Relaxed structures: amorphous Zr70La30 oxide

A learned potential made each cell by melting and quenching, and DFT then relaxed it at 0 K.

A cell of the glass, with its volume free (La10O63Zr24), relaxed in r2SCAN+rVV10:
97
Lattice="11.1293 0 0 0 11.1293 0 0 0 11.1293" pbc="T T T"
Zr 5.781 7.243 0.179
O 7.11 8.869 0.323
O 10.167 7.614 0.39
O 4.889 3.075 0.826
O 3.013 0.216 0.986
O 2.192 3.001 1.045
O 11.064 4.745 1.014
O 2.555 5.872 0.989
Zr 0.772 6.822 1.126
Zr 4.87 1.119 1.178
O 0.071 1.491 1.225
O 1.578 8.713 1.208
O 8.391 10.891 1.427
La 10.746 10.096 1.487
Zr 6.629 3.887 1.621
O 6.982 6.035 1.617
Zr 3.522 4.281 1.818
O 8.573 3.32 2.03
O 5.258 8.089 2.018
O 5.238 10.623 2.332
Zr 1.851 1.428 2.368
Zr 6.924 9.589 2.363
O 6.37 1.982 2.506
Zr 8.282 1.319 2.747
O 5.206 4.68 2.939
O 3.711 1.969 2.984
O 0.382 6.527 3.108
La 3.325 9.365 3.218
O 1.286 10.788 3.207
La 10.584 4.009 3.299
Zr 5.873 6.624 3.366
O 2.26 4.417 3.468
O 7.252 8.195 3.844
O 9.809 1.702 3.893
O 3.863 7.089 3.94
O 10.048 9.789 3.915
O 7.315 11.048 3.922
O 8.852 5.378 4.104
O 1.129 2.055 4.271
Zr 2.084 6.24 4.499
La 5.267 1.461 4.715
La 9.971 7.508 4.733
Zr 10.968 0.237 4.811
O 1.396 8.129 4.951
O 4.609 10.207 4.99
O 6.026 5.877 5.219
O 7.204 2.87 5.282
O 0.584 5.015 5.442
Zr 2.146 3.356 5.503
Zr 7.764 4.816 5.708
O 3.196 5.162 5.886
La 6.549 9.672 6.018
O 9.621 0.68 6.373
O 3.616 2.36 6.436
O 0.936 10.658 6.387
O 8.704 6.589 6.45
O 6.386 0.74 6.744
Zr 4.707 6.298 6.822
O 9.12 3.741 6.883
Zr 1.579 8.754 6.904
Zr 8.12 1.948 6.979
O 1.144 2.89 7.199
O 3.23 7.698 7.201
O 6.071 7.798 7.227
O 0.019 7.622 7.34
O 6.632 5.213 7.573
La 10.971 4.906 7.793
Zr 7.736 7.045 8.156
La 10.803 0.353 8.418
O 6.809 2.681 8.395
Zr 2.74 2.328 8.476
O 4.243 5.387 8.542
O 3.656 0.4 8.684
Zr 5.646 0.952 8.734
O 8.667 8.811 8.653
O 8.494 0.736 8.839
O 6.326 10.127 8.752
O 1.087 9.465 8.889
O 9.545 6.354 9.1
O 4.502 2.764 9.317
Zr 5.922 4.276 9.328
Zr 10.585 8.15 9.464
O 1.956 4.114 9.582
O 1.295 1.465 9.681
O 10.225 3.643 9.738
O 6.935 6.344 9.896
O 1.152 6.873 10.024
Zr 7.861 10.316 10.041
Zr 3.001 5.952 10.051
La 2.926 9.842 10.252
O 10.059 10.066 10.32
O 4.062 7.82 10.352
O 6.088 0.582 10.765
O 7.207 3.859 10.836
Zr 0.563 3.022 10.903
La 9.02 5.294 11.08
O 4.755 5.36 11.124

A cell of the glass, with its volume free (La10O63Zr24), relaxed in r2SCAN+rVV10:
97
Lattice="11.0656 0 0 0 11.0656 0 0 0 11.0656" pbc="T T T"
O 3.026 10.137 0.201
O 7.848 5.491 0.385
O 0.764 5.326 0.601
O 3.446 5.743 0.582
Zr 1.153 9.566 0.587
O 0.507 1.541 0.758
O 6.856 2.887 0.818
La 2.031 3.292 0.859
Zr 9.909 6.053 0.916
O 9.121 8.081 0.914
La 7.844 10.907 0.918
O 5.84 7.162 1.091
O 9.59 3.97 1.164
O 4.218 2.417 1.254
O 0.694 7.779 1.52
La 5.587 4.83 1.704
Zr 2.116 6.397 2.046
O 5.796 9.999 2.077
O 0.659 10.237 2.454
O 3.335 7.952 2.656
Zr 5.401 8.154 2.67
Zr 0.072 1.066 2.808
O 9.114 1.754 2.918
O 2.696 4.544 2.868
La 4.422 0.555 3.025
O 9.712 6.064 2.966
Zr 9.215 8.247 2.987
O 8.68 10.198 2.989
O 0.372 3.126 3.123
Zr 9.29 3.773 3.151
O 2.125 1.229 3.288
O 7.353 7.801 3.603
O 7.285 4.229 3.716
O 5.312 6.121 3.687
O 6.486 1.157 3.931
O 1.424 6.609 4.092
Zr 2.118 3.051 4.28
La 1.69 8.992 4.312
O 4.217 2.881 4.431
O 10.373 8.613 4.537
Zr 8.387 0.434 4.584
O 4.344 9.812 4.796
O 10.464 0.61 4.855
Zr 7.067 6.197 4.928
Zr 6.165 2.805 5.12
O 9.919 4.151 5.06
Zr 0.044 5.79 5.421
La 3.657 5.869 5.413
O 1.781 4.535 5.66
O 8.911 6.588 5.688
O 1.557 1.904 5.997
O 7.874 1.938 5.96
O 5.783 7.345 6.064
O 8.254 10.119 6.076
O 6.708 4.587 6.232
O 2.968 7.825 6.294
O 1.462 10.036 6.346
Zr 9.423 8.451 6.495
O 0.232 7.43 6.645
Zr 4.66 8.983 6.582
Zr 0.293 0.516 6.781
O 5.261 2.502 6.956
La 9.137 3.581 7.204
O 10.959 4.954 7.408
La 2.827 2.695 7.738
O 4.074 4.895 7.668
O 9.741 1.293 7.906
Zr 1.502 8.515 7.855
O 10.546 9.636 7.906
O 5.614 10.157 7.978
Zr 5.936 4.079 8.092
O 8.587 7.922 8.215
O 3.25 9.46 8.238
La 7.547 0.275 8.291
O 1.157 1.112 8.608
O 1.928 6.571 8.758
O 7.71 4.861 8.859
O 6.852 2.496 9.12
O 4.947 7.192 9.22
Zr 0.44 5.237 9.289
O 3.847 1.373 9.434
O 10.232 3.494 9.623
O 2.095 4.029 9.606
Zr 3.624 5.802 9.586
Zr 9.833 8.725 9.711
Zr 4.205 10.5 9.653
O 0.9 8.642 9.842
Zr 10.676 1.36 9.95
O 5.036 4.213 10.039
O 10.106 6.606 9.968
La 7.055 7.171 9.999
O 8.021 9.654 10.017
O 8.744 1.471 10.525
O 5.887 0.223 10.593
Zr 8.267 3.606 10.573
Zr 5.351 2.188 10.674
O 10.502 10.466 10.801

A cell of the glass, with its volume free (La10O63Zr24), relaxed in r2SCAN+rVV10:
97
Lattice="10.8123 0 0 0 10.8123 0 0 0 10.8123" pbc="T T T"
O 0.714 3.108 0.065
Zr 4.865 3.702 0.163
O 6.171 1.034 0.293
Zr 1.407 5.131 0.388
O 10.65 6.384 0.538
La 9.775 9.828 0.489
O 3.699 2.027 0.646
O 2.9 9.198 0.592
Zr 7.61 5.939 0.7
O 5.744 9.017 0.663
Zr 4.498 10.811 0.833
La 4.231 7.104 0.929
O 6.5 4.03 1.44
O 3.469 4.811 1.478
O 8.393 7.774 1.48
O 0.646 10.764 2.026
La 1.688 1.99 2.227
O 8.883 5.245 2.237
O 6.247 6.593 2.224
O 2.161 6.946 2.203
O 8.287 10.364 2.231
O 1.006 4.314 2.277
La 7.288 1.732 2.448
Zr 1.962 9.123 2.428
O 3.255 0.133 2.519
O 0.031 8.532 2.52
Zr 6.856 8.852 2.591
O 5.713 10.707 2.676
O 10.093 2.106 3.029
Zr 9.694 7.02 3.011
O 4.203 8.395 3.074
Zr 9.985 4.012 3.491
Zr 6.307 4.775 3.462
Zr 2.453 5.418 3.451
O 5.472 2.894 3.63
O 7.985 3.598 4.015
O 8.466 8.338 3.951
La 9.983 10.442 3.996
O 0.499 5.699 4.119
Zr 4.321 10.071 4.136
O 4.395 5.203 4.296
O 2.039 9.739 4.394
O 2.162 2.971 4.467
O 6.266 9.21 4.699
O 7.9 1.012 4.794
O 9.105 5.957 4.83
O 6.547 6.352 4.851
O 2.668 6.788 5.135
O 10.705 8.009 5.447
La 4.365 3.041 5.629
O 10.23 3.65 5.569
O 4.897 0.576 5.704
Zr 4.776 6.885 5.705
O 10.808 0.787 5.826
Zr 8.069 7.454 5.823
Zr 8.284 2.803 6.011
Zr 1.773 8.428 5.962
O 3.975 8.907 6.014
Zr 0.007 5.807 6.136
Zr 6.921 10.663 6.098
Zr 1.085 2.423 6.197
O 6.521 3.643 6.3
O 8.391 9.369 6.604
O 1.621 4.433 6.813
O 2.848 1.6 7.104
O 6.404 7.325 7.134
O 4.326 5.532 7.171
O 8.037 1.196 7.36
O 9.232 6.437 7.354
O 1.255 6.982 7.474
O 1.814 9.803 7.526
Zr 3.892 10.487 7.479
O 8.741 3.671 7.808
La 10.136 10.605 7.937
O 5.913 10.669 7.993
O 0.23 2.151 8.128
Zr 2.58 5.573 8.248
La 6.856 5.04 8.255
O 3.898 8.529 8.608
O 0.468 5.02 9.168
La 6.395 8.63 9.163
O 5.911 3.034 9.311
Zr 7.158 1.267 9.355
Zr 10.003 6.656 9.387
O 10.754 8.492 9.385
O 3.692 0.047 9.53
La 2.212 1.867 9.469
Zr 9.918 3.321 9.485
Zr 2.081 8.953 9.504
O 8.162 10.214 9.533
O 3.131 4.204 9.684
O 8.05 7.138 9.782
O 0.878 10.727 9.928
O 2.35 6.779 10.037
O 8.661 4.778 10.151
O 8.829 1.835 10.298
O 5.738 5.711 10.365

A cell of the glass, with its volume free (La12O66Zr24), relaxed in r2SCAN+rVV10:
102
Lattice="11.279 0 0 0 11.279 0 0 0 11.279" pbc="T T T"
O 8.27 2.714 0.042
O 5.106 0.45 0.431
La 5.184 8.991 0.521
Zr 6.457 2.308 0.623
Zr 8.743 9.767 0.668
O 1.301 6.503 0.816
O 6.476 6.855 0.765
O 2.8 9.784 0.873
O 9.198 7.711 1.067
O 10.043 1.182 1.262
La 10.227 3.66 1.348
La 3.028 5.084 1.379
Zr 3.166 0.362 1.536
La 0.853 8.718 1.463
O 5.907 3.989 1.658
O 7.073 9.941 1.821
O 4.099 7.17 1.96
O 3.384 2.348 2.38
O 10.051 9.726 2.353
O 1.143 4.093 2.477
Zr 5.958 6.09 2.484
O 6.286 1.536 2.559
O 1.348 0.58 2.715
O 4.429 10.425 2.858
O 9.923 5.379 3.036
Zr 10.414 0.46 3.05
Zr 9.339 7.484 3.066
O 11.262 7.581 3.383
O 5.823 8.101 3.424
Zr 6.299 10.958 3.408
Zr 5.138 2.895 3.62
O 4.642 4.948 3.613
O 7.583 6.335 3.624
O 8.443 0.226 3.679
Zr 1.667 2.477 3.749
Zr 3.705 8.122 3.725
O 10.778 2.332 3.803
Zr 0.601 5.68 3.835
O 2.027 9.248 3.816
O 2.455 6.477 3.938
O 8.773 8.477 4.817
O 3.441 2.825 4.864
O 6.646 3.437 4.886
La 8.71 4.47 5.027
O 10.741 10.883 5.045
O 5.356 1.181 5.149
O 1.351 4.17 5.088
Zr 6.714 7.908 5.241
O 6.692 9.979 5.226
Zr 1.499 10.307 5.397
Zr 8.705 10.505 5.447
O 1.7 1.077 5.511
O 4.508 7.516 5.527
O 10.744 5.944 5.601
La 3.633 5.101 5.844
O 7.827 6.365 6.153
O 3.383 10.428 6.234
O 8.147 0.999 6.344
Zr 3.621 1.326 6.379
Zr 6.552 2.278 6.697
O 9.966 3.512 6.725
La 10.633 1.35 6.967
Zr 0.462 4.61 6.953
O 0.824 9.427 7.091
O 4.592 3.043 7.187
La 10.025 7.598 7.211
O 2.005 5.946 7.347
O 9.226 9.855 7.341
O 6.359 8.168 7.387
O 7.296 4.041 7.452
O 1.151 2.837 7.682
La 3.982 8.603 7.711
O 4.782 5.836 7.901
Zr 6.816 6.109 7.882
O 5.861 0.849 8.101
O 3.033 1.022 8.375
O 10.894 5.365 8.586
La 7.362 10.339 8.678
O 9.155 1.613 8.789
O 8.498 6.73 8.806
O 0.319 0.512 9.066
La 9.033 3.928 9.184
Zr 0.7 9.698 9.154
O 11.005 8.03 9.296
O 2.353 8.66 9.446
Zr 4.642 4.573 9.522
O 4.992 9.976 9.511
Zr 1.64 2.23 9.564
Zr 4.528 0.712 9.718
La 1.445 6.356 9.725
O 6.657 5.274 9.819
O 2.651 3.927 9.976
O 5.299 2.674 10.246
Zr 10.01 0.935 10.479
O 11.157 2.75 10.546
O 7.585 8.757 10.525
O 3.958 6.003 10.646
O 8.157 0.013 10.72
Zr 8.08 6.706 10.832
O 2.687 1.086 10.94
O 10.683 10.185 10.924
O 9.359 5.229 11.179

A cell of the glass, with its volume free (La10O65Zr25), relaxed in r2SCAN+rVV10:
100
Lattice="11.0915 0 0 0 11.0915 0 0 0 11.0915" pbc="T T T"
O 8.255 0.885 0.252
O 1.776 4.713 0.287
La 3.858 8.581 0.269
Zr 6.051 1.129 0.472
O 7.552 6.941 0.531
O 1.261 2.116 0.594
O 2.293 10.479 0.556
O 5.964 5.127 0.739
O 1.719 7.546 0.734
La 3.959 3.971 0.857
O 9.755 8.285 0.916
O 4.2 1.584 1.202
La 7.637 9.309 1.239
Zr 8.182 4.187 1.495
O 9.912 5.568 1.471
Zr 9.798 1.047 1.777
O 5.472 8.244 1.759
O 6.688 2.729 1.884
La 0.42 9.243 1.885
Zr 2.434 0.963 2.048
O 9.798 3.088 2.075
O 6.39 0.055 2.298
La 0.684 4.471 2.445
Zr 6.133 6.532 2.414
O 0.465 0.616 2.52
O 4.12 5.857 2.54
O 9.332 10.313 2.659
O 2.52 2.898 2.851
O 7.821 5.338 3.154
O 7.596 7.977 3.312
O 8.641 1.444 3.53
O 2.591 10.436 3.478
Zr 6.393 1.546 3.602
O 10.969 7.933 3.718
Zr 9.193 6.892 4.147
O 4.392 1.402 4.17
O 1.98 4.967 4.449
O 10.482 5.325 4.477
Zr 3.744 6.062 4.538
O 5.703 6.766 4.499
Zr 9.071 10.841 4.676
O 4.492 4.202 4.884
Zr 2.856 2.983 4.952
La 9.484 3.284 5.003
O 0.695 2.639 5.073
O 7.063 2.867 5.07
Zr 3.632 10.816 5.113
O 6.963 0.086 5.23
O 11.002 10.507 5.179
Zr 6.7 8.451 5.268
Zr 0.841 8.696 5.331
O 2.397 7.393 5.355
O 8.757 8.945 5.379
O 4.816 9.248 5.421
O 8.072 6.567 5.801
O 9.26 1.194 6.218
La 6.392 4.875 6.24
Zr 0.904 5.433 6.242
O 2.925 1.35 6.318
O 11.001 7.361 6.442
O 2.202 9.904 6.387
O 4.377 6.17 6.7
La 0.593 0.987 6.789
Zr 7.161 1.583 6.785
O 2.403 4.039 6.813
O 5.314 2.326 7.149
O 10.502 4.44 7.113
O 6.788 8.629 7.288
O 8.014 3.368 7.437
La 3.605 8.29 7.471
La 9.232 8.074 7.789
O 1.914 6.237 8.026
O 4.612 10.627 8.178
Zr 3.618 4.991 8.252
O 7.501 0.453 8.448
Zr 4.025 1.496 8.424
O 10.705 10.438 8.442
O 5.671 4.873 8.607
Zr 9.322 4.085 8.798
O 1.907 0.997 9.001
O 8.321 6.245 9.021
Zr 6.369 9.782 8.952
O 10.282 2.251 9.236
O 3.049 3.311 9.386
O 2.303 8.785 9.396
Zr 9.246 0.246 9.6
O 10.822 7.511 9.618
O 5.598 7.918 9.601
O 8.302 9.461 9.709
O 10.983 4.869 9.826
O 5.306 1.9 9.889
Zr 1.22 10.409 9.855
O 3.622 6.139 9.994
Zr 6.433 6.079 10.008
Zr 1.101 3.077 10.069
Zr 1.463 6.498 10.117
O 8.266 4.308 10.593
O 5.78 10.318 10.854
Zr 9.484 6.663 10.961
O 10.654 10.887 11.088
